Relaxed surfaces of Ge4Zn2Ir4KNa (P4mm)

Miller indices refer to the conventional cell with roughly a = 4.1 Å, c = 13.8 Å. A slab's termination, or an adsorbate's site, needn't be the most stable one. Unless it was free, the lattice is the bulk crystal's, which may come from another functional.

A (001) slab (4 Ge, 4 Ir, 1 K, 1 Na and 2 Zn atoms), relaxed in r2SCAN+rVV10 with the first 6 atoms held:
12
Lattice="4.1064 0 0 0 4.1064 0 0 0 26.336" pbc="T T F"
Ge 2.053 2.053 11.51
Zn 0 0 11.81
Zn 2.053 2.053 13.943
Ge 0 0 14.243
Ir 2.053 0 15.634
Ir 0 2.053 15.634
Na 2.053 2.053 7.756
Ge 0 0 8.676
Ir 2.053 0 10.108
Ir 0 2.053 10.108
Ge 2.053 2.053 17.042
K 0 0 18.605

A (113) slab (20 Ge, 20 Ir, 5 K, 5 Na and 10 Zn atoms), relaxed in r2SCAN+rVV10 with the first 22 atoms held:
60
Lattice="5.8074 0 0 2.9037 16.014 0 0 0 26.7928" pbc="T T F"
Ir 4.356 11.221 11.242
Ir 7.259 11.221 11.242
Zn 2.904 9.012 11.54
K 2.904 14.462 11.613
Ge 5.807 9.264 11.703
Ge 5.807 5.391 12.653
Zn 2.904 5.642 12.816
Na 2.904 0.682 13.06
Ir 1.452 3.425 13.109
Ir 4.356 3.425 13.109
Ge 2.904 11.615 13.227
Ge 5.807 1.429 13.545
Ir 4.356 9.642 13.678
Ir 7.259 9.642 13.678
Zn 5.807 7.432 13.976
K 5.807 12.883 14.049
Ge 2.904 7.685 14.14
Ge 2.904 3.812 15.09
Zn 5.807 4.063 15.252
Ir 1.452 1.846 15.545
Ir 4.356 1.846 15.545
Na 2.904 15.116 15.497
Ge 5.807 8.471 7.5
Na 2.904 4.239 7.922
Zn 2.904 8.791 8.029
Zn 5.807 10.84 8.123
Ge 2.904 14.442 8.199
K 5.807 15.94 8.203
Ir 1.429 6.758 8.339
Ir 4.378 6.758 8.339
Ge 5.807 4.776 8.618
Ir 4.451 12.809 8.941
Ir 7.164 12.809 8.941
Ge 2.904 10.944 9.218
Ge 2.904 6.96 10.263
Zn 5.807 7.271 10.389
Na 5.807 2.279 10.529
Ir 1.441 4.99 10.672
Ir 4.367 4.99 10.672
Ge 5.807 13.252 10.896
Ge 2.904 3.024 11.1
Ge 5.807 10.002 15.671
Ge 5.807 15.826 15.943
Ir 1.466 8.068 16.121
Ir 4.341 8.068 16.121
Zn 2.904 5.805 16.394
Ge 5.807 6.113 16.524
K 2.904 11.358 16.735
Ge 5.807 2.122 17.581
Ir 1.462 0.205 17.845
Ir 4.345 0.205 17.845
Ge 2.904 8.27 18.153
Ir 1.473 6.29 18.449
Ir 4.334 6.29 18.449
Zn 2.904 2.147 18.593
Ge 2.904 14.505 18.617
Zn 5.807 4.262 18.752
Ge 2.904 4.547 19.232
K 5.807 9.063 19.479
Na 5.807 14.901 19.959

A (100) slab (12 Ge, 12 Ir, 3 K, 3 Na and 6 Zn atoms), relaxed in r2SCAN+rVV10 with the first 12 atoms held:
36
Lattice="4.1064 0 0 0 13.4375 0 0 0 25.826" pbc="T T F"
Ge 0 1.368 11.886
Ir 2.053 2.758 11.886
K 0 5.68 11.886
Ge 0 9.232 11.886
Ir 2.053 10.67 11.886
Zn 0 12.371 11.886
Zn 2.053 1.067 13.94
Ir 0 2.758 13.94
Ge 2.053 4.169 13.94
Na 2.053 8.342 13.94
Ir 0 10.67 13.94
Ge 2.053 12.072 13.94
K 0 5.053 7.043
Ge 0 1.429 7.495
Ge 0 9.568 7.486
Zn 0 12.347 7.495
Ir 2.053 2.573 7.904
Ir 2.053 10.731 7.874
Na 2.053 8.358 9.621
Ir 0 2.714 9.833
Ge 2.053 4.132 9.786
Zn 2.053 1.003 9.871
Ir 0 10.669 9.866
Ge 2.053 12.058 9.862
Ge 0 1.358 15.946
Ir 2.053 2.742 15.976
Ge 0 9.27 16.038
Ir 2.053 10.7 15.979
Zn 0 12.417 15.96
K 0 5.594 16.342
Ir 0 10.823 17.916
Ir 0 2.626 17.963
Ge 2.053 11.977 18.327
Zn 2.053 1.038 18.358
Ge 2.053 3.766 18.382
Na 2.053 9.01 18.942

A (112) slab (16 Ge, 16 Ir, 4 K, 4 Na and 8 Zn atoms), relaxed in r2SCAN+rVV10 with the first 22 atoms held:
48
Lattice="5.8074 0 0 0 14.6387 0 0 0 25.5647" pbc="T T F"
Ge 0 9.929 10.915
K 0 2.91 11.045
Zn 2.904 10.204 11.034
Ir 1.452 14.291 11.218
Ir 4.356 14.291 11.218
Ir 1.452 8.067 11.692
Ir 4.356 8.067 11.692
Zn 0 12.162 11.88
Ge 2.904 12.438 11.999
Na 2.904 5.353 12.101
Ge 0 6.171 12.454
Ge 0 0.371 13.111
Ge 2.904 8.778 13.58
K 2.904 1.758 13.71
Zn 0 9.052 13.699
Ir 1.452 13.139 13.884
Ir 4.356 13.139 13.884
Ir 1.452 6.915 14.357
Ir 4.356 6.915 14.357
Zn 2.904 11.01 14.545
Ge 0 11.287 14.665
Na 0 4.202 14.766
K 2.904 3.952 7.362
Ge 0 2.403 7.745
Ge 2.904 11.006 8.144
Zn 0 11.372 8.471
Ir 1.581 0.912 8.699
Ir 4.226 0.912 8.699
Zn 2.904 13.332 8.901
Ir 1.459 9.355 9.081
Ir 4.348 9.355 9.081
Na 0 6.717 9.217
Ge 0 13.746 9.234
Ge 2.904 7.45 9.702
Ge 2.904 1.648 10.583
Ge 2.904 4.987 15.099
Ge 2.904 13.719 15.844
Ge 0 7.545 16.317
Ir 1.471 11.83 16.503
Ir 4.336 11.83 16.503
Ir 1.463 5.701 16.903
Ir 4.344 5.701 16.903
K 0 0.317 17.065
Zn 0 9.858 17.116
Zn 2.904 7.743 17.335
Ge 2.904 10.226 17.544
Ge 0 4.116 17.907
Na 2.904 4.577 19.155

A (101) slab (12 Ge, 12 Ir, 3 K, 3 Na and 6 Zn atoms), relaxed in r2SCAN+rVV10 with the first 16 atoms held:
36
Lattice="4.1064 0 0 0 14.051 0 0 0 27.8254" pbc="T T F"
Ge 0 7.629 11.707
Ir 0 0.838 11.779
Ir 2.053 9.004 12.127
Ge 2.053 2.187 12.191
Zn 0 10.631 12.625
Ge 0 12.959 13.336
Na 2.053 6.177 13.411
Ir 2.053 0.238 13.742
Ir 0 8.404 14.091
Ge 2.053 9.745 14.501
K 0 3.032 14.596
Zn 2.053 12.071 15.212
Ge 0 6.429 15.634
Ir 0 13.689 15.706
Ge 2.053 0.987 16.118
Ir 2.053 7.804 16.055
Ge 0 9.429 7.596
Ir 2.053 10.393 8.338
Zn 0 12.023 8.422
Ge 0 0.352 9.171
Na 2.053 7.65 9.271
Ir 2.053 1.312 9.908
K 0 3.896 9.957
Ir 0 9.65 10.209
Ge 2.053 10.969 10.647
Zn 2.053 13.256 11.294
Zn 0 9.423 16.559
Ge 0 11.725 17.173
Ir 2.053 13.032 17.639
Na 2.053 5.202 17.819
Ir 0 7.286 17.925
Ge 2.053 8.252 18.67
K 0 1.466 18.893
Zn 2.053 10.63 19.434
Ir 0 12.254 19.488
Ge 2.053 13.194 20.257

A (301) slab (32 Ge, 32 Ir, 8 K, 8 Na and 16 Zn atoms), relaxed in r2SCAN+rVV10 with the first 38 atoms held:
96
Lattice="4.1064 0 0 0 40.5212 0 0 0 26.8652" pbc="T T F"
Ge 2.053 3.524 11.442
Ir 2.053 23.568 11.42
Zn 0 25.26 11.593
Ge 0 27.681 11.839
Na 2.053 7.675 11.865
Ir 2.053 29.065 11.98
Ir 0 9.991 12.101
Ge 2.053 11.386 12.243
K 0 31.972 12.276
Zn 2.053 13.805 12.49
Ge 0 35.505 12.636
Ir 0 15.488 12.661
Ge 2.053 16.892 12.804
Ir 2.053 36.936 12.782
Zn 0 38.628 12.955
Ge 0 0.528 13.201
Na 2.053 21.043 13.227
Ir 2.053 1.912 13.342
Ir 0 23.36 13.463
K 0 4.819 13.638
Ge 2.053 24.754 13.605
Zn 2.053 27.174 13.852
Ge 0 8.352 13.998
Ir 0 28.857 14.023
Ir 2.053 9.783 14.144
Ge 2.053 30.26 14.166
Zn 0 11.475 14.316
Ge 0 13.897 14.563
Na 2.053 34.411 14.589
Ir 2.053 15.28 14.704
Ir 0 36.728 14.825
K 0 18.187 15
Ge 2.053 38.122 14.967
Zn 2.053 0.021 15.213
Ir 0 1.704 15.385
Ge 0 21.721 15.36
Ge 2.053 3.107 15.528
Ir 2.053 23.151 15.506
Na 2.053 9.128 6.65
Ge 2.053 11.759 7.908
Zn 2.053 14.244 8.103
Ir 0 10.546 8.154
Ge 2.053 16.953 8.344
Na 2.053 22.23 8.28
Ge 0 36.491 8.253
Zn 0 39.198 8.575
Ir 0 15.78 8.65
Ge 0 1.166 8.834
Ir 2.053 37.575 8.801
K 0 4.877 9.011
Ge 2.053 25.116 9.22
Ir 2.053 2.243 9.37
Ir 0 23.918 9.492
Zn 2.053 27.637 9.494
Ge 2.053 30.445 9.815
Ge 0 8.809 9.859
Ir 0 29.23 10.021
Ir 2.053 10.228 10.077
Na 2.053 34.95 10.139
Zn 0 11.934 10.269
Ge 0 14.302 10.521
Ir 2.053 15.683 10.635
K 0 18.563 10.56
Ir 0 37.184 10.764
Ge 2.053 38.574 10.96
Zn 2.053 0.425 11.124
Ge 0 22.176 11.211
Ir 0 2.105 11.306
Zn 0 24.842 15.678
Ge 0 27.221 15.841
Na 2.053 7.211 16.126
Ir 2.053 28.606 16.05
Ir 0 9.549 16.151
Ge 2.053 10.923 16.315
Zn 2.053 13.293 16.491
Ir 0 14.99 16.75
Ir 2.053 36.565 16.783
K 0 31.464 16.89
Ge 2.053 16.375 16.973
Ge 0 35.349 17.006
Ir 2.053 1.398 17.297
Zn 0 38.184 17.3
Ir 0 23.02 17.437
Ge 0 0.204 17.581
Na 2.053 20.947 17.788
Ge 2.053 24.1 17.986
Ir 0 28.212 18
Ir 2.053 9.361 18.13
Zn 2.053 26.595 18.241
K 0 3.816 18.36
Ge 0 8.162 18.379
Ir 2.053 14.577 18.642
Ge 2.053 29.293 18.553
Zn 0 10.92 18.687
Ge 0 13.409 18.944
K 0 16.704 19.886

A (201) slab (24 Ge, 24 Ir, 6 K, 6 Na and 12 Zn atoms), relaxed in r2SCAN+rVV10 with the first 32 atoms held:
72
Lattice="4.1064 0 0 0 27.187 0 0 0 29.0029" pbc="T T F"
Ir 2.053 9.928 12.057
Ir 0 23.521 12.057
Zn 0 11.609 12.313
Ge 2.053 24.907 12.268
Zn 2.053 0.124 12.636
Ge 0 14.015 12.681
Ir 0 1.796 12.891
Ir 2.053 15.39 12.891
Ge 2.053 3.191 13.104
K 0 18.278 13.332
Na 2.053 7.316 13.734
Ge 0 21.789 13.869
Ir 0 9.618 14.086
Ir 2.053 23.211 14.086
Ge 2.053 11.003 14.298
Zn 0 24.893 14.343
Ge 0 0.111 14.711
Zn 2.053 13.407 14.665
Ir 2.053 1.486 14.921
Ir 0 15.08 14.921
Ge 2.053 16.474 15.134
K 0 4.375 15.362
Na 2.053 20.599 15.764
Ge 0 7.886 15.899
Ir 2.053 9.307 16.116
Ir 0 22.901 16.116
Ge 2.053 24.286 16.328
Zn 0 10.989 16.373
Ge 0 13.395 16.74
Zn 2.053 26.691 16.695
Ir 0 1.176 16.95
Ir 2.053 14.77 16.95
Ge 0 9.749 7.476
Zn 0 12.419 7.937
Ir 2.053 10.798 8.094
Ge 0 14.877 8.35
K 0 18.509 8.487
Ir 2.053 15.921 8.949
Na 2.053 8.207 9.375
Ge 0 22.805 9.548
Ir 0 10.324 10.043
Zn 0 25.573 10.006
Ir 2.053 23.9 10.103
Ge 2.053 11.674 10.311
Ge 0 0.894 10.39
K 0 4.541 10.626
Zn 2.053 14.027 10.612
Ir 0 15.702 10.876
Ir 2.053 1.981 10.961
Ge 2.053 17.115 11.066
Na 2.053 21.284 11.498
Ge 0 8.529 11.766
Ge 2.053 2.547 17.244
K 0 17.513 17.727
Ge 0 21.165 17.942
Ir 0 9.095 18.043
Ir 2.053 22.593 18.123
Na 2.053 7.022 18.265
Zn 0 24.274 18.397
Ge 2.053 10.189 18.619
Ge 0 26.63 18.694
Ir 0 14.332 18.915
Ir 2.053 0.783 18.984
Zn 2.053 12.684 19.045
Ge 2.053 15.398 19.492
K 0 3.434 19.891
Ir 0 22.363 20.055
Ge 2.053 23.429 20.649
Na 2.053 20.423 20.843
Ir 0 0.296 20.916
Zn 2.053 25.873 21.082
Ge 2.053 1.324 21.561

A (201) slab (36 Ge, 36 Ir, 9 K, 9 Na and 18 Zn atoms), relaxed in r2SCAN+rVV10 with the first 28 atoms held:
108
Lattice="4.1064 0 0 0 27.187 0 0 0 35.0918" pbc="T T F"
Ge 2.053 16.474 15.134
K 0 4.375 15.362
Na 2.053 20.599 15.764
Ge 0 7.886 15.899
Ir 2.053 9.307 16.116
Ir 0 22.901 16.116
Ge 2.053 24.286 16.328
Zn 0 10.989 16.373
Ge 0 13.395 16.74
Zn 2.053 26.691 16.695
Ir 0 1.176 16.95
Ir 2.053 14.77 16.95
Ge 2.053 2.571 17.164
K 0 17.658 17.392
Na 2.053 6.695 17.794
Ge 0 21.169 17.928
Ir 0 8.997 18.146
Ir 2.053 22.591 18.146
Ge 2.053 10.383 18.357
Zn 0 24.272 18.402
Zn 2.053 12.787 18.725
Ge 0 26.678 18.77
Ir 2.053 0.866 18.98
Ir 0 14.46 18.98
Ge 2.053 15.854 19.193
K 0 3.754 19.421
Na 2.053 19.979 19.823
Ge 0 7.265 19.958
Ge 0 9.799 7.496
Zn 0 12.468 7.953
Ir 2.053 10.849 8.12
Ge 0 14.93 8.332
K 0 18.555 8.461
Ir 2.053 15.966 8.941
Na 2.053 8.234 9.359
Ge 0 22.769 9.571
Zn 0 25.505 10.012
Ir 0 10.361 10.064
Ir 2.053 23.857 10.145
Ge 2.053 11.711 10.343
Ge 0 0.807 10.392
K 0 4.42 10.518
Zn 2.053 14.074 10.599
Ir 0 15.752 10.872
Ir 2.053 1.882 10.957
Ge 2.053 17.166 11.051
Na 2.053 21.238 11.487
Ge 0 8.544 11.749
Ir 2.053 9.936 12.07
Ir 0 23.488 12.098
Zn 0 11.65 12.345
Ge 2.053 24.863 12.316
Zn 2.053 0.035 12.669
Ge 0 14.079 12.673
Ir 0 1.732 12.89
Ir 2.053 15.447 12.897
Ge 2.053 3.147 13.051
K 0 18.317 13.291
Na 2.053 7.28 13.613
Ge 0 21.766 13.855
Ir 0 9.604 14.08
Ir 2.053 23.17 14.114
Ge 2.053 10.998 14.302
Zn 0 24.887 14.328
Zn 2.053 13.414 14.636
Ge 0 0.111 14.722
Ir 2.053 1.49 14.927
Ir 0 15.094 14.931
Ir 2.053 8.668 20.159
Ir 0 22.271 20.15
Zn 0 10.361 20.449
Ge 2.053 23.659 20.376
Ge 0 12.78 20.797
Zn 2.053 26.066 20.758
Ir 0 0.583 20.992
Ir 2.053 14.159 21.023
Ge 2.053 1.96 21.272
K 0 17.043 21.605
Na 2.053 6 21.901
Ge 0 20.572 22.007
Ir 0 8.328 22.178
Ir 2.053 21.998 22.173
Ge 2.053 9.7 22.418
Zn 0 23.683 22.441
Ge 0 26.045 22.75
Zn 2.053 12.118 22.766
Ir 2.053 0.218 23.021
Ir 0 13.813 23.036
Ge 2.053 15.173 23.363
K 0 2.963 23.883
Ge 0 6.591 24.03
Ir 0 21.796 24.117
Ir 2.053 8.013 24.199
Zn 0 9.692 24.485
Na 2.053 19.754 24.465
Ge 2.053 22.853 24.71
Ge 0 12.052 24.765
Ir 0 26.944 24.957
Ir 2.053 13.391 25.065
Zn 2.053 25.324 25.116
Ge 2.053 0.817 25.567
K 0 16.047 26.022
Ir 0 7.785 26.137
Ge 2.053 8.837 26.746
Na 2.053 5.877 27.03
Ir 0 12.891 26.994
Zn 2.053 11.283 27.163
Ge 2.053 13.918 27.645
